Relaxed point defects in RbLiCeO3 (Cmcm)

Each is one defect in a periodic cell, named by the atoms that it adds and removes. Nearby atoms may have rearranged, and its site needn't be the most stable one. Unless it was free, the lattice is the bulk crystal's, which may come from another functional.

One O vacancy (Ce10Li10O29Rb10, charge +2), loosely relaxed in r2SCAN:
59
Lattice="-8.9041 -6.1262 0 -8.9041 6.1262 0 -1.7808 -6.1262 -8.9987" pbc="T T T"
Ce -5.355 -6.156 -8.985
Ce -12.475 -6.125 -8.992
Ce -8.903 -6.134 -8.998
Ce -10.667 -0.085 -8.987
O -17.838 -4.876 -8.55
O -3.549 -4.88 -8.575
O -10.682 -4.855 -8.453
O -7.121 -4.852 -8.518
O -14.255 -4.841 -8.507
Rb -10.691 -9.072 -7.044
O -5.314 -6.516 -6.75
Li -14.313 -5.584 -6.773
Li -7.067 -5.588 -6.776
Li -3.546 -5.575 -6.773
Rb -12.464 -2.858 -6.774
Rb -8.9 -2.856 -6.786
O -10.687 -0.402 -6.757
Li -8.917 0.549 -6.763
O -12.488 -6.555 -6.69
O -8.885 -6.559 -6.697
O -16.056 -6.511 -6.74
Li -10.684 -5.671 -6.708
Rb -16.025 -2.87 -6.73
Rb -5.35 -2.86 -6.743
O -14.286 -4.767 -5.024
O -7.09 -4.777 -5.027
O -3.546 -4.784 -5.013
O -8.928 1.342 -5.001
O -10.686 -5.069 -4.874
Ce -12.651 -6.028 -4.538
Ce -8.727 -6.037 -4.541
Ce -14.159 0.015 -4.501
Ce -10.687 0.047 -4.495
Ce -7.196 0.019 -4.5
O -15.993 -1.263 -4.046
O -12.432 -1.277 -4.005
O -8.923 -1.272 -4.004
O -5.366 -1.264 -4.032
O -8.909 -5.822 -2.332
Rb -10.679 -3.213 -2.251
Li -15.994 -0.572 -2.258
Li -5.371 -0.555 -2.251
O -3.558 0.339 -2.324
O -14.235 0.388 -2.257
Rb -14.228 -3.251 -2.211
Rb -7.13 -3.256 -2.228
Li -12.443 -0.53 -2.238
Li -8.919 -0.528 -2.238
O -10.681 0.432 -2.225
O -7.134 0.402 -2.248
Li -10.69 -6.356 -2.119
Rb -3.622 -3.294 -2.059
Rb -8.854 2.82 -2.08
O -1.792 -1.318 -0.568
O -16.014 -1.345 -0.504
O -12.448 -1.302 -0.488
O -8.901 -1.294 -0.488
O -5.343 -1.304 -0.493
Ce -14.243 -0.027 -0.004

One O vacancy (Ce10Li10O29Rb10), relaxed in r2SCAN:
59
Lattice="-8.9041 -6.1262 0 -8.9041 6.1262 0 -1.7808 -6.1262 -8.9987" pbc="T T T"
Ce -12.47 -6.135 -8.989
Ce -8.9 -6.136 -8.996
Ce -5.347 -6.143 -8.993
Ce -10.678 -0.046 -8.994
O -17.822 -4.845 -8.517
O -14.258 -4.83 -8.497
O -10.686 -4.838 -8.472
O -7.122 -4.833 -8.503
O -3.554 -4.849 -8.522
Rb -10.688 -9.064 -6.983
Li -14.295 -5.609 -6.774
Li -7.085 -5.609 -6.775
Li -3.553 -5.606 -6.762
Rb -12.461 -2.867 -6.783
Rb -8.905 -2.867 -6.791
O -10.684 -0.431 -6.751
Li -8.91 0.52 -6.759
O -16.045 -6.553 -6.746
O -12.474 -6.573 -6.728
O -8.897 -6.574 -6.731
O -5.327 -6.557 -6.75
Li -10.682 -5.657 -6.735
Rb -16.032 -2.88 -6.71
Rb -5.342 -2.875 -6.724
O -10.687 -4.908 -4.972
O -14.273 -4.772 -5.041
O -7.106 -4.772 -5.043
O -3.557 -4.806 -5.021
O -8.914 1.319 -5.016
Ce -12.587 -6.007 -4.534
Ce -8.785 -6.012 -4.534
Ce -14.196 -0.006 -4.498
Ce -10.686 0.03 -4.493
Ce -7.17 -0.007 -4.495
O -16.005 -1.272 -4.014
O -12.443 -1.301 -3.982
O -8.917 -1.3 -3.981
O -5.356 -1.272 -4.008
O -8.928 -5.754 -2.289
Li -16.018 -0.542 -2.254
Li -5.347 -0.537 -2.25
O -3.535 0.386 -2.287
Li -10.686 -6.498 -2.166
Rb -14.237 -3.237 -2.21
Rb -10.683 -3.222 -2.243
Rb -7.126 -3.241 -2.217
Li -12.451 -0.519 -2.239
Li -8.915 -0.52 -2.236
O -14.243 0.419 -2.249
O -10.682 0.442 -2.23
O -7.126 0.424 -2.247
Rb -3.613 -3.287 -2.096
Rb -8.855 2.832 -2.12
O -16.019 -1.34 -0.517
O -12.458 -1.315 -0.505
O -8.901 -1.316 -0.502
O -5.34 -1.317 -0.509
O -1.783 -1.327 -0.54
Ce -14.248 -0.022 -0.003

One O vacancy (Ce10Li10O29Rb10, charge +1, atomic moments summing to 0.7 μB), loosely relaxed in r2SCAN:
59
Lattice="-8.9041 -6.1262 0 -8.9041 6.1262 0 -1.7808 -6.1262 -8.9987" pbc="T T T"
Ce -12.469 -6.133 -8.993
Ce -8.904 -6.136 -8.996
Ce -5.349 -6.14 -8.99
Ce -10.676 -0.052 -8.993
O -17.828 -4.861 -8.529
O -3.552 -4.863 -8.535
O -14.258 -4.842 -8.508
O -10.685 -4.844 -8.484
O -7.121 -4.844 -8.512
Rb -10.688 -9.055 -6.992
O -5.325 -6.534 -6.75
Li -14.295 -5.6 -6.773
Li -7.084 -5.601 -6.773
Li -3.553 -5.597 -6.76
Rb -12.463 -2.864 -6.778
Rb -8.905 -2.864 -6.783
O -10.685 -0.413 -6.752
Li -8.91 0.532 -6.756
O -12.472 -6.561 -6.735
O -8.898 -6.564 -6.739
O -16.047 -6.533 -6.745
Li -10.685 -5.647 -6.735
Rb -16.027 -2.87 -6.709
Rb -5.343 -2.867 -6.717
O -10.686 -4.92 -4.958
O -14.275 -4.783 -5.029
O -7.101 -4.78 -5.032
O -3.559 -4.814 -5.005
O -8.914 1.317 -5
Ce -12.591 -6.013 -4.535
Ce -8.778 -6.02 -4.536
Ce -14.208 -0.001 -4.496
Ce -10.684 0.029 -4.495
Ce -7.163 -0.004 -4.496
O -15.988 -1.273 -4.024
O -12.444 -1.283 -3.996
O -8.917 -1.284 -3.996
O -5.369 -1.268 -4.017
O -8.924 -5.785 -2.284
Li -16.014 -0.554 -2.256
Li -5.351 -0.542 -2.251
O -3.54 0.363 -2.281
Li -10.688 -6.488 -2.165
Rb -14.232 -3.247 -2.215
Rb -10.681 -3.233 -2.249
Rb -7.13 -3.249 -2.232
Li -12.45 -0.523 -2.239
Li -8.914 -0.523 -2.239
O -14.241 0.405 -2.249
O -10.683 0.431 -2.234
O -7.128 0.412 -2.247
Rb -3.613 -3.288 -2.093
Rb -8.857 2.829 -2.118
O -16.018 -1.333 -0.505
O -12.456 -1.304 -0.496
O -8.9 -1.305 -0.496
O -5.339 -1.305 -0.498
O -1.787 -1.321 -0.533
Ce -14.247 -0.023 -0.003

One Ce vacancy (Ce11Li12O36Rb12), relaxed in r2SCAN:
71
Lattice="-10.6849 0 0 -5.3424 -6.1262 -8.9987 10.6849 0 17.9975" pbc="T T T"
Li -10.526 -5.602 -6.689
Li -7.362 -5.193 -6.678
O -10.63 -4.821 -4.939
O -7.011 -4.77 -4.929
O -3.543 -4.796 -4.891
Ce -5.252 -6.017 -4.388
Rb -7.054 -3.228 -2.266
O -1.73 -5.768 -2.219
O -8.833 -5.71 -2.202
O -5.285 -5.666 -2.23
Rb -3.508 -3.232 -2.167
Rb -10.667 -3.239 -2.106
O -1.892 -1.401 -0.57
O -8.579 -1.699 -0.517
O -5.207 -1.326 -0.454
Ce -3.344 -0.016 0.043
Ce -5.293 -6.102 0.079
Ce -6.917 -0.139 0.135
O -9.214 -0.578 0.201
O 0.023 -4.852 0.548
O -7.077 -4.835 0.569
O -3.486 -4.84 0.574
Rb -1.714 -2.874 2.085
Rb -8.786 -2.844 2.182
Li -7.073 -5.601 2.318
Li -3.493 -5.585 2.333
Li 0.02 -5.604 2.311
O -6.816 -0.575 2.326
O -3.43 -0.377 2.342
Rb -5.21 -2.905 2.381
O -7.099 -4.783 4.034
O 0.026 -4.788 4.034
O -3.487 -4.777 4.069
Ce -7.07 -0.012 4.485
Ce -5.305 -6.085 4.606
Ce -1.743 -6.073 4.617
Ce 1.819 -6.049 4.556
Ce -3.498 -0.001 4.577
O 1.787 -1.258 4.99
O -1.658 -1.24 5.035
O -5.251 -1.29 5.054
Rb -3.521 -3.247 6.625
O -5.358 -5.739 6.705
O 1.858 -5.64 6.815
Li -5.306 -0.523 6.795
Li -1.707 -0.521 6.808
Li 1.853 -0.529 6.783
O -1.74 -5.658 6.941
Rb 0.082 -3.257 6.932
Rb 3.673 -3.303 6.936
O -5.265 -1.322 8.545
O -1.722 -1.296 8.548
O 1.785 -1.273 8.53
Ce 3.603 -0.053 9.06
Ce -3.512 -0.011 9.061
O 0.034 -4.872 9.577
O 3.144 -4.15 9.731
O 4.24 -5.137 9.773
Rb 5.306 -2.838 11.318
O -3.528 -0.423 11.296
O 0.044 -0.383 11.308
O 3.596 -0.415 11.323
Rb -1.793 -2.842 11.547
Rb 1.652 -2.716 11.49
O -1.787 -1.283 13.993
O 1.865 -1.243 14.115
O 5.377 -1.226 14.098
Li 8.94 -0.565 15.751
Li 5.441 -0.471 15.838
Li 1.749 -0.466 15.968
Li 10.4 -0.183 17.553

One interstitial H atom (Ce10HLi10O30Rb10, charge +1), loosely relaxed in r2SCAN:
61
Lattice="-8.9041 -6.1262 0 -8.9041 6.1262 0 -1.7808 -6.1262 -8.9987" pbc="T T T"
H -12.355 -9.747 -8.754
O -17.758 -4.857 -8.545
O -14.217 -4.876 -8.527
O -10.67 -4.884 -8.53
O -7.135 -4.857 -8.535
O -3.536 -4.533 -8.445
O -8.879 -6.557 -6.76
O -16.004 -6.544 -6.765
O -5.301 -6.477 -6.82
Li -14.214 -5.613 -6.763
Li -10.67 -5.615 -6.763
Li -7.114 -5.597 -6.768
Li -3.535 -5.52 -6.772
Rb -15.979 -2.889 -6.779
Rb -12.445 -2.861 -6.809
Rb -8.894 -2.886 -6.804
O -10.676 -0.346 -6.816
Li -8.858 0.537 -6.773
O -12.441 -6.574 -6.748
Rb -10.593 -8.971 -6.559
Rb -5.381 -2.855 -6.578
O -14.217 -4.84 -5.014
O -10.662 -4.843 -5.021
O -7.103 -4.845 -5.009
O -3.549 -4.817 -5.007
O -8.877 1.31 -5.019
Ce -12.449 -6.137 -4.517
Ce -8.873 -6.146 -4.518
Ce -14.219 -0.02 -4.524
Ce -10.653 0.035 -4.526
Ce -7.102 0.008 -4.515
O -12.417 -1.296 -4.06
O -8.896 -1.296 -4.055
O -10.656 -7.415 -3.984
O -15.994 -1.304 -4.028
O -5.315 -1.298 -4.014
Rb -10.662 -3.234 -2.569
Rb -14.24 -3.268 -2.256
Rb -3.527 -3.279 -2.251
Li -12.425 -0.561 -2.283
Li -8.895 -0.566 -2.28
Li -15.976 -0.548 -2.28
Li -5.341 -0.545 -2.272
O -14.202 0.371 -2.272
O -10.658 0.376 -2.276
O -7.118 0.37 -2.256
Rb -8.882 2.844 -2.266
Li -10.658 -6.625 -2.242
O -8.861 -5.708 -2.243
Rb -7.084 -3.27 -2.247
O -3.551 0.428 -2.239
O -12.416 -1.36 -0.529
O -8.907 -1.373 -0.519
O -15.997 -1.323 -0.525
O -5.307 -1.321 -0.522
O -1.755 -1.172 -0.449
Ce -14.183 -0.051 -0.021
Ce -10.665 -0.055 -0.016
Ce -7.133 -0.063 -0.015
Ce -17.696 -0.017 -0.036
Ce -3.621 -0.003 -0.036

One interstitial H atom (Ce10HLi10O30Rb10, charge -1), loosely relaxed in r2SCAN:
61
Lattice="-8.9041 -6.1262 0 -8.9041 6.1262 0 -1.7808 -6.1262 -8.9987" pbc="T T T"
Ce -16.029 -6.302 -8.971
Ce -8.907 -6.191 -8.994
Ce -5.344 -6.197 -8.996
O -7.125 -4.967 -8.486
O -17.81 -4.854 -8.493
O -14.254 -4.863 -8.49
O -10.654 -4.841 -8.483
O -3.613 -4.841 -8.478
H -7.119 -2.232 -8.441
Rb -16.033 -2.947 -6.826
Rb -10.717 -9.004 -6.724
O -8.917 -6.605 -6.739
O -5.34 -6.626 -6.736
O -12.464 -6.542 -6.733
O -16.03 -6.431 -6.673
Li -7.119 -5.674 -6.737
Li -14.24 -5.587 -6.743
Li -10.686 -5.626 -6.75
Li -3.584 -5.628 -6.741
Rb -12.439 -2.883 -6.715
Rb -8.92 -2.871 -6.727
Rb -5.339 -2.885 -6.7
O -10.69 -0.398 -6.739
Li -8.907 0.55 -6.746
O -7.117 -4.864 -5.006
O -14.218 -4.789 -4.998
O -10.688 -4.829 -5.015
O -3.598 -4.841 -4.996
O -8.928 1.353 -5.003
Ce -12.473 -6.11 -4.496
Ce -8.912 -6.133 -4.504
Ce -14.249 -0.063 -4.488
Ce -10.678 0.033 -4.507
Ce -7.121 0.072 -4.485
O -10.697 -7.422 -3.992
O -16.057 -1.313 -3.988
O -12.422 -1.305 -4.002
O -8.887 -1.255 -3.998
O -5.35 -1.267 -3.997
Li -10.691 -6.625 -2.257
O -8.938 -5.636 -2.293
Rb -7.108 -3.261 -2.263
Rb -10.696 -3.223 -2.262
Li -16.062 -0.467 -2.275
Li -12.429 -0.466 -2.281
Li -8.9 -0.486 -2.258
Li -5.344 -0.513 -2.251
O -14.247 0.354 -2.266
O -10.656 0.499 -2.284
Rb -3.585 -3.271 -2.239
O -7.114 0.444 -2.228
O -3.568 0.419 -2.238
Rb -8.897 2.909 -2.235
Rb -14.241 -3.238 -2.031
O -16.195 -1.262 -0.6
O -12.296 -1.267 -0.609
O -5.342 -1.37 -0.542
O -8.899 -1.31 -0.532
O -1.779 -1.308 -0.527
Ce -8.908 -6.074 -0.013
Ce -10.686 0.042 -0.014

One interstitial H atom (Ce10HLi10O30Rb10, atomic moments summing to 0.6 μB), loosely relaxed in r2SCAN:
61
Lattice="-8.9041 -6.1262 0 -8.9041 6.1262 0 -1.7808 -6.1262 -8.9987" pbc="T T T"
Ce -16.031 -6.151 -8.991
Ce -12.469 -6.125 -8.995
Ce -8.901 -6.118 -8.994
Ce -5.351 -6.111 -8.992
Ce -1.787 -6.12 -8.993
H -7.065 -2.513 -8.738
O -17.807 -4.841 -8.494
O -14.263 -4.844 -8.496
O -10.697 -4.83 -8.485
O -7.133 -4.832 -8.48
O -3.565 -4.826 -8.483
Rb -16.032 -2.876 -6.771
Rb -12.473 -2.873 -6.755
Rb -10.682 -9 -6.748
O -16.032 -6.534 -6.738
O -12.469 -6.547 -6.741
O -8.91 -6.544 -6.742
O -5.345 -6.542 -6.741
Li -14.252 -5.608 -6.746
Li -10.692 -5.61 -6.741
Li -7.128 -5.607 -6.734
Li -3.565 -5.606 -6.738
Rb -8.926 -2.881 -6.683
Rb -5.316 -2.883 -6.661
O -10.689 -0.413 -6.736
Li -8.907 0.522 -6.744
O -14.249 -4.83 -4.999
O -10.691 -4.832 -4.994
O -7.128 -4.837 -4.983
O -3.571 -4.822 -4.991
O -8.913 1.304 -4.997
Ce -12.463 -6.129 -4.496
Ce -8.914 -6.133 -4.493
Ce -14.238 -0.001 -4.493
Ce -10.689 0.02 -4.489
Ce -7.134 0.007 -4.495
O -10.688 -7.425 -3.988
O -16.024 -1.292 -3.996
O -12.457 -1.297 -3.998
O -8.909 -1.288 -3.99
O -5.344 -1.289 -3.989
Rb -14.25 -3.258 -2.385
O -8.912 -5.699 -2.25
Li -16.033 -0.51 -2.251
Li -12.464 -0.513 -2.253
Li -10.691 -6.639 -2.244
Rb -3.563 -3.253 -2.228
Rb -10.684 -3.244 -2.226
Rb -7.124 -3.245 -2.233
Li -8.904 -0.51 -2.245
Li -5.343 -0.513 -2.242
O -14.248 0.405 -2.237
O -10.684 0.43 -2.245
O -7.124 0.431 -2.248
O -3.564 0.426 -2.249
Rb -8.909 2.886 -2.225
O -16.065 -1.293 -0.515
O -12.43 -1.304 -0.519
O -8.894 -1.284 -0.498
O -5.338 -1.288 -0.496
O -1.792 -1.282 -0.494

One interstitial H atom (Ce10HLi10O30Rb10, charge +1), loosely relaxed in HSE06:
61
Lattice="-8.9041 -6.1262 0 -8.9041 6.1262 0 -1.7808 -6.1262 -8.9987" pbc="T T T"
H -12.389 -9.766 -8.754
O -17.748 -4.875 -8.554
O -14.21 -4.89 -8.536
O -10.663 -4.897 -8.538
O -7.135 -4.878 -8.546
O -3.533 -4.555 -8.46
O -8.88 -6.552 -6.758
O -15.999 -6.535 -6.767
O -5.302 -6.473 -6.819
Li -14.21 -5.612 -6.761
Li -10.668 -5.614 -6.761
Li -7.116 -5.597 -6.767
Li -3.536 -5.531 -6.769
Rb -15.978 -2.885 -6.774
Rb -8.893 -2.88 -6.788
Rb -12.438 -2.847 -6.802
O -10.671 -0.337 -6.82
Li -8.855 0.539 -6.772
O -12.438 -6.563 -6.745
Rb -10.6 -8.967 -6.557
Rb -5.38 -2.849 -6.565
O -14.219 -4.859 -5.002
O -10.657 -4.862 -5.007
O -7.096 -4.863 -4.999
O -3.541 -4.834 -4.999
O -8.874 1.293 -5.009
Ce -12.447 -6.133 -4.515
Ce -8.871 -6.136 -4.515
Ce -14.216 -0.014 -4.521
Ce -10.659 0.022 -4.525
Ce -7.102 0.001 -4.517
O -12.429 -1.281 -4.07
O -8.899 -1.274 -4.066
O -10.654 -7.401 -3.993
O -15.997 -1.287 -4.042
O -5.316 -1.281 -4.028
Rb -10.663 -3.231 -2.606
Rb -14.235 -3.28 -2.254
Rb -3.538 -3.292 -2.261
Li -12.424 -0.56 -2.284
Li -8.896 -0.564 -2.28
Li -15.971 -0.549 -2.283
Li -5.347 -0.548 -2.276
O -14.201 0.361 -2.272
O -10.659 0.376 -2.28
O -7.12 0.362 -2.259
Rb -8.876 2.832 -2.267
Li -10.659 -6.618 -2.241
O -8.859 -5.719 -2.242
Rb -7.088 -3.282 -2.248
O -3.554 0.414 -2.238
O -15.998 -1.308 -0.515
O -12.417 -1.334 -0.515
O -8.908 -1.343 -0.507
O -5.315 -1.308 -0.512
O -1.756 -1.143 -0.435
Ce -10.66 -0.052 -0.018
Ce -7.137 -0.053 -0.016
Ce -17.686 -0.016 -0.038
Ce -14.177 -0.044 -0.021
Ce -3.632 -0.009 -0.038

One interstitial H atom (Ce10HLi10O30Rb10, atomic moments summing to 0.9 μB), loosely relaxed in HSE06:
61
Lattice="-8.9041 -6.1262 0 -8.9041 6.1262 0 -1.7808 -6.1262 -8.9987" pbc="T T T"
H -12.6 -9.749 -8.736
O -14.184 -4.898 -8.52
O -10.663 -4.886 -8.527
O -7.129 -4.892 -8.538
O -17.611 -4.836 -8.508
O -3.593 -4.532 -8.436
O -8.88 -6.569 -6.773
O -5.297 -6.503 -6.802
Li -14.206 -5.637 -6.76
Li -10.666 -5.625 -6.763
Li -7.105 -5.616 -6.768
Li -3.545 -5.534 -6.75
Rb -15.975 -2.906 -6.799
Rb -8.897 -2.87 -6.79
Rb -12.436 -2.848 -6.79
Li -8.841 0.54 -6.758
O -15.986 -6.573 -6.732
O -12.432 -6.588 -6.747
O -10.675 -0.339 -6.703
Rb -10.597 -8.978 -6.601
Rb -5.384 -2.86 -6.517
O -14.207 -4.855 -5.018
O -10.661 -4.856 -5.025
O -7.094 -4.864 -5.014
O -3.561 -4.822 -4.987
O -8.851 1.311 -4.997
Ce -12.442 -6.132 -4.518
Ce -8.871 -6.148 -4.522
Ce -14.213 -0.022 -4.517
Ce -10.655 0.033 -4.523
Ce -7.101 0.01 -4.516
O -12.422 -1.284 -4.053
O -10.677 -7.417 -4.013
O -15.98 -1.3 -4.045
O -8.884 -1.273 -4.05
O -5.323 -1.282 -4.018
Rb -10.647 -3.233 -2.611
O -8.872 -5.704 -2.363
Li -10.675 -6.625 -2.264
Li -15.962 -0.549 -2.289
Li -12.42 -0.549 -2.28
Li -8.889 -0.547 -2.279
Li -5.349 -0.523 -2.284
O -14.191 0.381 -2.289
O -10.652 0.398 -2.27
O -7.118 0.394 -2.257
O -3.559 0.441 -2.266
Rb -8.87 2.852 -2.252
Rb -14.22 -3.268 -2.236
Rb -7.078 -3.288 -2.24
Rb -3.536 -3.285 -2.243
O -15.894 -1.333 -0.543
O -12.388 -1.349 -0.523
O -8.89 -1.34 -0.522
O -5.343 -1.313 -0.538
O -1.903 -1.214 -0.489
Ce -10.658 -0.058 -0.017
Ce -17.695 -0.006 -0.038
Ce -14.193 -0.041 -0.015
Ce -7.137 -0.044 -0.018
Ce -3.62 -0.044 -0.044

One interstitial H atom (Ce10HLi10O30Rb10, charge -1), loosely relaxed in HSE06:
61
Lattice="-8.9041 -6.1262 0 -8.9041 6.1262 0 -1.7808 -6.1262 -8.9987" pbc="T T T"
Ce -16.028 -6.305 -8.966
Ce -8.904 -6.181 -8.998
O -7.122 -4.984 -8.497
O -17.81 -4.882 -8.502
O -14.245 -4.888 -8.497
O -10.655 -4.862 -8.495
O -3.603 -4.86 -8.49
H -7.122 -2.202 -8.436
Rb -16.032 -2.943 -6.832
Rb -10.715 -8.989 -6.728
O -8.915 -6.595 -6.742
O -5.339 -6.616 -6.735
O -12.462 -6.534 -6.728
O -16.028 -6.41 -6.67
Li -7.118 -5.671 -6.738
Li -14.237 -5.582 -6.737
Li -10.686 -5.626 -6.75
Li -3.582 -5.626 -6.742
Rb -12.436 -2.871 -6.712
Rb -8.91 -2.857 -6.728
Rb -5.347 -2.872 -6.708
O -10.69 -0.389 -6.735
Li -8.907 0.553 -6.741
O -7.113 -4.882 -4.996
O -3.596 -4.858 -4.986
O -14.214 -4.805 -4.98
O -10.683 -4.845 -5.006
O -8.924 1.335 -4.986
Ce -12.473 -6.107 -4.497
Ce -8.916 -6.133 -4.504
Ce -14.25 -0.061 -4.489
Ce -10.676 0.029 -4.507
Ce -7.119 0.066 -4.489
O -10.704 -7.404 -4.002
O -16.061 -1.295 -4.001
O -12.431 -1.284 -4.016
O -5.352 -1.251 -4.01
O -8.887 -1.237 -4.01
Li -10.696 -6.627 -2.257
O -8.942 -5.645 -2.297
Rb -7.108 -3.278 -2.26
Rb -10.701 -3.228 -2.261
Li -16.067 -0.472 -2.276
Li -12.427 -0.469 -2.282
Li -8.899 -0.487 -2.259
Li -5.345 -0.515 -2.254
O -14.248 0.331 -2.266
O -10.655 0.493 -2.289
Rb -3.592 -3.284 -2.231
O -7.114 0.436 -2.234
O -3.571 0.411 -2.241
Rb -8.898 2.903 -2.229
Rb -14.241 -3.25 -2.022
O -12.294 -1.251 -0.602
O -16.204 -1.248 -0.592
O -5.347 -1.353 -0.533
O -8.885 -1.291 -0.523
O -1.794 -1.291 -0.515
Ce -8.907 -6.084 -0.013
Ce -3.564 -0.062 -0.001
Ce -10.686 0.025 -0.014
